Relaxed structures from a DFT study of In on Mo's site at the 1/2⟨111⟩ edge dislocation in Mo (Im-3m)

They can include metastable forms and reference structures, such as a clean host or a free molecule. Learned potentials proposed many of the starting structures, and made any amorphous part.

The defect in the dipole's cell (InMo608), relaxed in PBEsol with the first 428 atoms held:
609
Lattice="39.4671 0 0 0.48 30.9928 -2.5555 0 0 7.6665" pbc="T T T"
Mo 0.737 15.525 -1.279
Mo 19.166 15.548 -1.276
Mo 3.352 15.666 -1.283
Mo 16.553 15.688 -1.271
Mo 5.978 15.79 -1.285
Mo 13.926 15.808 -1.269
Mo 8.623 15.868 -1.281
Mo 11.278 15.875 -1.274
Mo 3.249 20.169 -1.292
Mo 16.651 20.191 -1.264
Mo 5.921 20.255 -1.288
Mo 8.605 20.305 -1.281
Mo 11.294 20.31 -1.274
Mo 13.979 20.27 -1.267
Mo 19.516 24.539 -1.283
Mo 39.84 24.508 -1.276
Mo 3.116 24.606 -1.279
Mo 16.776 24.633 -1.279
Mo 5.853 24.684 -1.278
Mo 8.585 24.732 -1.278
Mo 11.314 24.739 -1.277
Mo 14.043 24.704 -1.277
Mo 22.545 28.731 -1.287
Mo 36.798 28.696 -1.271
Mo 39.632 28.833 -1.274
Mo 19.711 28.874 -1.284
Mo 2.982 28.958 -1.275
Mo 16.897 29.002 -1.282
Mo 5.782 29.067 -1.276
Mo 8.563 29.141 -1.276
Mo 14.105 29.103 -1.283
Mo 11.332 29.156 -1.281
Mo 7.921 9.15 -0.061
Mo 0.536 0.027 -0.001
Mo 17.433 0.123 -0.001
Mo 3.369 0.162 -0.002
Mo 6.193 0.287 -0.003
Mo 14.602 0.259 -0.001
Mo 8.998 0.365 -0.001
Mo 11.792 0.355 -0.001
Mo 26 4.092 0.002
Mo 28.751 4.053 -0.001
Mo 31.499 4.063 -0.003
Mo 34.255 4.121 -0.004
Mo 23.237 4.174 0.003
Mo 37.024 4.211 -0.005
Mo 0.342 4.321 -0.009
Mo 20.457 4.281 0.006
Mo 3.151 4.448 -0.015
Mo 17.654 4.41 0.012
Mo 6.005 4.602 -0.018
Mo 14.806 4.567 0.015
Mo 11.882 4.737 0
Mo 8.942 4.756 -0.001
Mo 26.061 8.509 -0.007
Mo 28.769 8.474 -0.003
Mo 31.477 8.481 0.001
Mo 34.185 8.527 0.005
Mo 23.36 8.578 -0.009
Mo 36.887 8.604 0.007
Mo 20.668 8.673 -0.008
Mo 39.581 8.703 0.005
Mo 2.783 8.817 0
Mo 17.996 8.785 -0.003
Mo 15.368 8.926 0.015
Mo 5.402 8.957 -0.021
Mo 10.372 9.237 0.008
Mo 20.845 13.179 -0.012
Mo 39.395 13.207 0.009
Mo 2.541 13.349 0.006
Mo 18.233 13.32 -0.008
Mo 5.145 13.5 0.004
Mo 15.631 13.474 -0.004
Mo 7.76 13.626 0.002
Mo 13.021 13.609 -0.001
Mo 10.391 13.67 0
Mo 2.426 17.883 -0.013
Mo 18.353 17.864 0.012
Mo 5.066 17.995 -0.012
Mo 15.719 17.981 0.014
Mo 7.724 18.072 -0.007
Mo 10.396 18.096 0.002
Mo 13.065 18.064 0.01
Mo 2.286 22.367 -0.008
Mo 15.813 22.448 0.007
Mo 18.508 22.36 0.006
Mo 4.986 22.452 -0.007
Mo 7.693 22.509 -0.004
Mo 10.401 22.529 0.001
Mo 13.109 22.507 0.004
Mo 21.483 26.634 -0.013
Mo 38.8 26.642 0.008
Mo 2.124 26.756 0.004
Mo 18.688 26.756 -0.007
Mo 4.898 26.854 0.002
Mo 7.657 26.924 0.001
Mo 10.407 26.95 0
Mo 13.156 26.926 -0.003
Mo 15.914 26.857 -0.004
Mo 30.145 30.628 -0.002
Mo 27.348 30.669 -0.003
Mo 32.944 30.681 0
Mo 24.531 30.783 -0.001
Mo 35.763 30.797 -0.001
Mo 21.696 30.924 -0.001
Mo 38.594 30.931 -0.001
Mo 12.836 9.119 0.058
Mo 4.847 6.682 1.25
Mo 7.726 6.818 1.226
Mo 30.587 1.847 1.276
Mo 25.041 1.926 1.281
Mo 27.819 1.855 1.279
Mo 33.362 1.905 1.274
Mo 22.242 2.038 1.281
Mo 36.157 2.006 1.274
Mo 38.969 2.127 1.272
Mo 19.421 2.17 1.283
Mo 2.33 2.26 1.269
Mo 16.58 2.319 1.285
Mo 5.179 2.408 1.269
Mo 8.033 2.543 1.271
Mo 13.721 2.477 1.281
Mo 10.875 2.571 1.279
Mo 25.12 6.316 1.276
Mo 27.85 6.268 1.276
Mo 30.578 6.262 1.276
Mo 33.309 6.298 1.277
Mo 22.385 6.396 1.278
Mo 36.044 6.367 1.277
Mo 19.643 6.496 1.283
Mo 38.785 6.46 1.275
Mo 2.066 6.567 1.267
Mo 16.886 6.612 1.296
Mo 14.068 6.742 1.31
Mo 11.056 6.852 1.3
Mo 22.534 10.842 1.262
Mo 38.594 10.906 1.29
Mo 1.764 11.03 1.288
Mo 19.887 10.957 1.265
Mo 17.268 11.093 1.27
Mo 4.369 11.178 1.281
Mo 14.681 11.264 1.281
Mo 6.945 11.353 1.271
Mo 12.107 11.42 1.286
Mo 9.524 11.462 1.274
Mo 1.608 15.573 1.275
Mo 17.425 15.642 1.284
Mo 4.225 15.71 1.271
Mo 6.857 15.822 1.271
Mo 14.804 15.772 1.287
Mo 9.509 15.879 1.276
Mo 12.163 15.86 1.284
Mo 1.477 20.097 1.264
Mo 4.138 20.201 1.263
Mo 14.872 20.248 1.29
Mo 17.538 20.157 1.291
Mo 6.814 20.276 1.27
Mo 9.502 20.311 1.276
Mo 12.19 20.302 1.284
Mo 1.288 24.542 1.279
Mo 4.029 24.635 1.277
Mo 17.689 24.604 1.276
Mo 6.765 24.704 1.276
Mo 9.495 24.739 1.278
Mo 12.223 24.732 1.278
Mo 14.953 24.684 1.278
Mo 23.495 28.68 1.269
Mo 37.745 28.743 1.284
Mo 20.653 28.828 1.27
Mo 1.106 28.876 1.282
Mo 3.917 28.997 1.28
Mo 17.833 28.961 1.272
Mo 6.712 29.097 1.28
Mo 12.255 29.145 1.275
Mo 15.033 29.074 1.272
Mo 9.486 29.154 1.278
Mo 37.95 4.246 2.55
Mo 1.275 4.361 2.545
Mo 4.096 4.495 2.539
Mo 6.971 4.659 2.537
Mo 26.964 8.493 2.55
Mo 21.564 8.639 2.547
Mo 24.26 8.552 2.547
Mo 6.254 9.014 2.521
Mo 8.748 9.203 2.507
Mo 19.102 13.271 2.546
Mo 3.303 17.923 2.542
Mo 5.95 18.025 2.544
Mo 3.185 22.398 2.547
Mo 5.887 22.475 2.549
Mo 19.617 26.718 2.547
Mo 1.48 0.072 2.554
Mo 18.378 0.075 2.554
Mo 4.312 0.206 2.554
Mo 15.544 0.216 2.554
Mo 7.13 0.321 2.553
Mo 12.727 0.331 2.556
Mo 9.93 0.373 2.554
Mo 24.16 4.143 2.558
Mo 26.917 4.074 2.557
Mo 29.666 4.051 2.554
Mo 32.417 4.078 2.552
Mo 35.176 4.148 2.552
Mo 21.386 4.243 2.561
Mo 18.592 4.365 2.566
Mo 15.761 4.51 2.57
Mo 12.871 4.684 2.567
Mo 9.923 4.78 2.555
Mo 29.671 8.472 2.554
Mo 32.38 8.492 2.558
Mo 35.087 8.55 2.561
Mo 37.787 8.635 2.562
Mo 1.008 8.739 2.56
Mo 18.882 8.746 2.551
Mo 3.665 8.86 2.552
Mo 16.235 8.876 2.562
Mo 13.665 9.045 2.599
Mo 11.18 9.222 2.593
Mo 0.801 13.253 2.564
Mo 3.409 13.399 2.561
Mo 16.498 13.422 2.551
Mo 6.015 13.547 2.559
Mo 13.892 13.569 2.553
Mo 8.635 13.652 2.557
Mo 11.269 13.661 2.556
Mo 16.6 17.945 2.569
Mo 13.952 18.041 2.567
Mo 8.614 18.086 2.55
Mo 11.287 18.092 2.56
Mo 16.712 22.421 2.562
Mo 8.596 22.52 2.553
Mo 11.304 22.526 2.557
Mo 14.012 22.491 2.56
Mo 39.732 26.682 2.562
Mo 3.05 26.791 2.558
Mo 16.837 26.826 2.55
Mo 5.819 26.882 2.557
Mo 8.574 26.938 2.556
Mo 11.323 26.948 2.554
Mo 14.074 26.907 2.552
Mo 28.282 30.645 2.554
Mo 31.076 30.636 2.555
Mo 25.472 30.74 2.554
Mo 33.881 30.716 2.556
Mo 36.706 30.841 2.555
Mo 22.642 30.876 2.555
Mo 39.539 30.976 2.555
Mo 28.742 1.844 3.833
Mo 25.969 1.896 3.836
Mo 31.511 1.86 3.83
Mo 34.292 1.935 3.829
Mo 23.177 1.997 3.836
Mo 37.092 2.045 3.829
Mo 20.364 2.124 3.837
Mo 0.443 2.17 3.827
Mo 3.277 2.308 3.824
Mo 17.53 2.267 3.84
Mo 14.674 2.425 3.839
Mo 6.132 2.458 3.825
Mo 8.98 2.568 3.826
Mo 11.822 2.555 3.837
Mo 26.031 6.296 3.831
Mo 28.759 6.262 3.831
Mo 31.488 6.269 3.831
Mo 34.22 6.318 3.832
Mo 23.297 6.366 3.832
Mo 36.957 6.397 3.832
Mo 0.233 6.494 3.828
Mo 20.558 6.461 3.835
Mo 2.987 6.605 3.816
Mo 17.809 6.572 3.845
Mo 5.788 6.724 3.801
Mo 8.73 6.847 3.791
Mo 36.823 10.834 3.845
Mo 20.767 10.916 3.819
Mo 39.476 10.945 3.845
Mo 18.138 11.045 3.824
Mo 2.636 11.076 3.842
Mo 5.231 11.236 3.833
Mo 15.54 11.203 3.832
Mo 7.805 11.399 3.826
Mo 12.967 11.376 3.841
Mo 10.387 11.468 3.835
Mo 2.48 15.62 3.828
Mo 18.296 15.595 3.837
Mo 15.679 15.732 3.841
Mo 5.101 15.752 3.825
Mo 7.739 15.848 3.828
Mo 13.045 15.837 3.841
Mo 10.394 15.881 3.835
Mo 2.362 20.134 3.819
Mo 18.423 20.121 3.846
Mo 5.028 20.23 3.821
Mo 15.762 20.221 3.846
Mo 7.709 20.293 3.827
Mo 10.398 20.313 3.834
Mo 13.085 20.288 3.841
Mo 2.202 24.575 3.833
Mo 18.602 24.572 3.83
Mo 4.942 24.661 3.832
Mo 7.675 24.72 3.832
Mo 10.405 24.741 3.833
Mo 13.133 24.72 3.833
Mo 15.864 24.66 3.832
Mo 35.848 28.646 3.84
Mo 21.598 28.781 3.825
Mo 38.689 28.789 3.839
Mo 2.045 28.918 3.836
Mo 18.771 28.919 3.827
Mo 4.851 29.034 3.835
Mo 15.964 29.04 3.828
Mo 7.638 29.122 3.835
Mo 13.179 29.128 3.829
Mo 10.409 29.159 3.832
Mo 15.018 6.695 3.86
Mo 12.106 6.833 3.881
Mo 19.324 0.027 5.11
Mo 2.425 0.117 5.11
Mo 5.254 0.248 5.109
Mo 16.488 0.17 5.109
Mo 8.065 0.348 5.109
Mo 13.663 0.298 5.111
Mo 10.86 0.369 5.109
Mo 25.081 4.116 5.113
Mo 27.834 4.061 5.111
Mo 30.582 4.054 5.108
Mo 33.335 4.097 5.107
Mo 22.313 4.207 5.115
Mo 36.099 4.179 5.106
Mo 19.526 4.322 5.119
Mo 38.878 4.283 5.103
Mo 2.211 4.403 5.099
Mo 5.047 4.546 5.093
Mo 16.71 4.458 5.126
Mo 13.843 4.626 5.127
Mo 7.948 4.712 5.099
Mo 10.895 4.772 5.108
Mo 25.16 8.528 5.103
Mo 27.866 8.482 5.106
Mo 30.574 8.474 5.11
Mo 33.283 8.508 5.114
Mo 22.462 8.607 5.102
Mo 35.988 8.576 5.117
Mo 19.774 8.708 5.104
Mo 38.685 8.668 5.117
Mo 1.898 8.776 5.114
Mo 17.114 8.829 5.112
Mo 4.54 8.907 5.101
Mo 14.512 8.981 5.139
Mo 7.095 9.082 5.061
Mo 9.574 9.234 5.087
Mo 19.972 13.224 5.099
Mo 38.521 13.163 5.121
Mo 1.672 13.3 5.119
Mo 4.277 13.45 5.115
Mo 17.365 13.37 5.104
Mo 14.762 13.523 5.107
Mo 6.886 13.59 5.114
Mo 12.146 13.64 5.111
Mo 9.513 13.667 5.112
Mo 1.55 17.84 5.099
Mo 17.478 17.906 5.124
Mo 4.184 17.96 5.098
Mo 14.837 18.013 5.123
Mo 6.836 18.051 5.101
Mo 9.504 18.094 5.109
Mo 12.177 18.081 5.118
Mo 1.388 22.334 5.103
Mo 4.085 22.426 5.103
Mo 17.611 22.392 5.118
Mo 6.79 22.494 5.105
Mo 9.499 22.527 5.11
Mo 12.207 22.519 5.113
Mo 14.913 22.471 5.117
Mo 1.196 26.72 5.116
Mo 20.548 26.677 5.101
Mo 3.974 26.824 5.113
Mo 17.761 26.792 5.105
Mo 6.739 26.905 5.112
Mo 9.491 26.947 5.111
Mo 12.239 26.94 5.108
Mo 14.993 26.884 5.107
Mo 29.214 30.631 5.111
Mo 26.411 30.701 5.109
Mo 32.009 30.654 5.112
Mo 23.587 30.829 5.11
Mo 34.821 30.755 5.111
Mo 37.65 30.886 5.111
Mo 20.75 30.972 5.11
Mo 12.011 9.179 5.168
Mo 6.746 6.771 6.35
Mo 29.665 1.842 6.388
Mo 26.895 1.872 6.391
Mo 32.435 1.88 6.385
Mo 24.11 1.959 6.391
Mo 35.223 1.969 6.385
Mo 21.304 2.08 6.392
Mo 38.03 2.085 6.383
Mo 1.385 2.214 6.382
Mo 18.477 2.218 6.394
Mo 4.227 2.357 6.38
Mo 15.628 2.372 6.396
Mo 7.084 2.505 6.384
Mo 12.77 2.521 6.391
Mo 9.927 2.575 6.386
Mo 24.209 6.34 6.387
Mo 26.94 6.28 6.386
Mo 29.668 6.26 6.387
Mo 32.398 6.281 6.387
Mo 35.132 6.341 6.387
Mo 21.472 6.427 6.389
Mo 37.871 6.428 6.387
Mo 1.149 6.53 6.381
Mo 18.727 6.533 6.397
Mo 3.913 6.644 6.367
Mo 15.956 6.653 6.412
Mo 13.098 6.794 6.433
Mo 9.837 6.851 6.375
Mo 21.649 10.878 6.373
Mo 37.71 10.868 6.401
Mo 0.888 10.987 6.401
Mo 19.011 11 6.377
Mo 3.505 11.125 6.396
Mo 16.403 11.146 6.383
Mo 6.089 11.297 6.385
Mo 13.826 11.325 6.396
Mo 8.665 11.438 6.381
Mo 11.248 11.452 6.396
In 29.684 19.535 -1.283
Mo 27.01 19.631 -1.3
Mo 32.359 19.608 -1.261
Mo 24.506 19.795 -1.283
Mo 34.864 19.768 -1.275
Mo 37.451 19.928 -1.288
Mo 21.918 19.954 -1.27
Mo 0.594 20.056 -1.291
Mo 19.306 20.082 -1.267
Mo 27.96 24.17 -1.345
Mo 25.056 24.307 -1.31
Mo 22.263 24.427 -1.294
Mo 37.089 24.398 -1.262
Mo 28.252 28.446 -1.284
Mo 31.097 28.435 -1.273
Mo 33.945 28.546 -1.272
Mo 25.4 28.575 -1.286
Mo 31.363 24.157 -1.216
Mo 34.288 24.281 -1.246
Mo 28.785 12.907 -0.006
Mo 31.46 12.912 0.003
Mo 26.12 12.958 -0.013
Mo 34.125 12.973 0.008
Mo 23.471 13.053 -0.015
Mo 36.769 13.079 0.011
Mo 28.785 17.28 0.027
Mo 26.169 17.425 0.003
Mo 31.434 17.365 -0.011
Mo 34.065 17.446 0.002
Mo 23.57 17.577 -0.001
Mo 36.665 17.604 -0.007
Mo 20.966 17.725 0.008
Mo 39.275 17.747 -0.009
Mo 31.317 21.773 0.042
Mo 28.875 21.858 -0.007
Mo 26.393 21.954 -0.049
Mo 33.819 22.004 0.042
Mo 23.832 22.121 -0.014
Mo 36.409 22.142 0.003
Mo 21.186 22.255 0.003
Mo 39.068 22.265 -0.005
Mo 30.154 26.225 -0.003
Mo 27.203 26.317 -0.018
Mo 33.11 26.348 0.018
Mo 24.31 26.491 -0.017
Mo 35.981 26.509 0.015
Mo 27.977 19.583 1.232
Mo 26.003 24.257 1.237
Mo 25.198 10.748 1.263
Mo 27.882 10.697 1.27
Mo 30.57 10.685 1.276
Mo 33.258 10.725 1.286
Mo 35.935 10.8 1.29
Mo 27.906 15.129 1.274
Mo 30.57 15.114 1.282
Mo 25.267 15.225 1.266
Mo 33.21 15.185 1.282
Mo 35.849 15.289 1.286
Mo 22.645 15.354 1.27
Mo 38.464 15.429 1.28
Mo 20.035 15.498 1.277
Mo 30.578 19.538 1.335
Mo 25.387 19.734 1.278
Mo 33.137 19.651 1.3
Mo 35.705 19.826 1.272
Mo 22.8 19.904 1.279
Mo 20.18 20.042 1.29
Mo 38.311 19.972 1.269
Mo 29.002 24.179 1.276
Mo 32.351 24.177 1.328
Mo 35.232 24.326 1.308
Mo 23.185 24.389 1.255
Mo 38.009 24.436 1.287
Mo 20.429 24.504 1.27
Mo 29.198 28.433 1.274
Mo 26.352 28.524 1.271
Mo 32.044 28.461 1.281
Mo 34.898 28.595 1.285
Mo 27.003 12.927 2.546
Mo 24.352 13.017 2.541
Mo 21.717 13.134 2.542
Mo 37.533 17.653 2.548
Mo 0.677 17.795 2.545
Mo 29.696 21.785 2.544
Mo 27.229 21.887 2.495
Mo 24.698 22.075 2.534
Mo 0.492 22.3 2.548
Mo 31.141 26.259 2.548
Mo 25.268 26.433 2.538
Mo 22.419 26.59 2.54
Mo 29.676 12.904 2.553
Mo 32.352 12.921 2.559
Mo 35.007 13.006 2.565
Mo 37.647 13.118 2.567
Mo 29.681 17.317 2.553
Mo 27.044 17.384 2.553
Mo 32.32 17.37 2.553
Mo 24.438 17.522 2.557
Mo 34.929 17.501 2.55
Mo 21.836 17.677 2.561
Mo 19.226 17.818 2.565
Mo 32.151 21.861 2.613
Mo 34.673 22.048 2.576
Mo 22.073 22.214 2.554
Mo 37.292 22.187 2.555
Mo 19.404 22.327 2.561
Mo 28.188 26.276 2.56
Mo 34.071 26.402 2.573
Mo 36.926 26.557 2.57
Mo 26.093 10.729 3.82
Mo 28.779 10.686 3.829
Mo 31.468 10.695 3.835
Mo 34.155 10.743 3.843
Mo 23.42 10.807 3.818
Mo 28.787 15.117 3.823
Mo 31.452 15.123 3.832
Mo 26.15 15.198 3.824
Mo 34.095 15.211 3.841
Mo 23.516 15.306 3.822
Mo 36.721 15.335 3.838
Mo 20.905 15.45 3.829
Mo 39.335 15.476 3.833
Mo 28.791 19.549 3.768
Mo 26.234 19.674 3.806
Mo 33.985 19.707 3.83
Mo 23.665 19.853 3.836
Mo 36.569 19.877 3.828
Mo 21.057 19.998 3.84
Mo 39.189 20.016 3.818
Mo 26.98 24.199 3.786
Mo 30.273 24.179 3.826
Mo 24.114 24.351 3.803
Mo 21.345 24.466 3.823
Mo 38.927 24.473 3.839
Mo 30.15 28.43 3.835
Mo 27.304 28.48 3.829
Mo 32.993 28.5 3.838
Mo 24.446 28.627 3.824
Mo 31.393 19.569 3.872
Mo 33.334 24.231 3.876
Mo 36.164 24.361 3.855
Mo 27.893 12.916 5.102
Mo 30.568 12.905 5.111
Mo 33.236 12.95 5.119
Mo 25.232 12.983 5.098
Mo 35.89 13.04 5.121
Mo 22.593 13.093 5.096
Mo 30.578 17.275 5.079
Mo 27.93 17.376 5.116
Mo 33.197 17.407 5.103
Mo 25.302 17.466 5.104
Mo 22.704 17.627 5.115
Mo 35.798 17.554 5.108
Mo 38.403 17.7 5.101
Mo 20.095 17.771 5.118
Mo 28.063 21.796 5.056
Mo 30.51 21.851 5.104
Mo 25.554 22.032 5.071
Mo 35.536 22.094 5.124
Mo 22.956 22.169 5.106
Mo 38.178 22.228 5.106
Mo 20.295 22.292 5.114
Mo 29.181 26.233 5.114
Mo 32.131 26.294 5.126
Mo 26.227 26.376 5.092
Mo 23.363 26.541 5.094
Mo 35.032 26.459 5.127
Mo 37.865 26.6 5.122
Mo 32.988 21.922 5.161
Mo 26.986 10.71 6.379
Mo 29.674 10.687 6.386
Mo 32.364 10.707 6.393
Mo 24.31 10.779 6.372
Mo 35.044 10.773 6.401
Mo 29.679 15.104 6.385
Mo 32.337 15.146 6.398
Mo 27.022 15.156 6.374
Mo 34.972 15.249 6.397
Mo 24.391 15.265 6.376
Mo 21.774 15.402 6.383
Mo 37.593 15.382 6.392
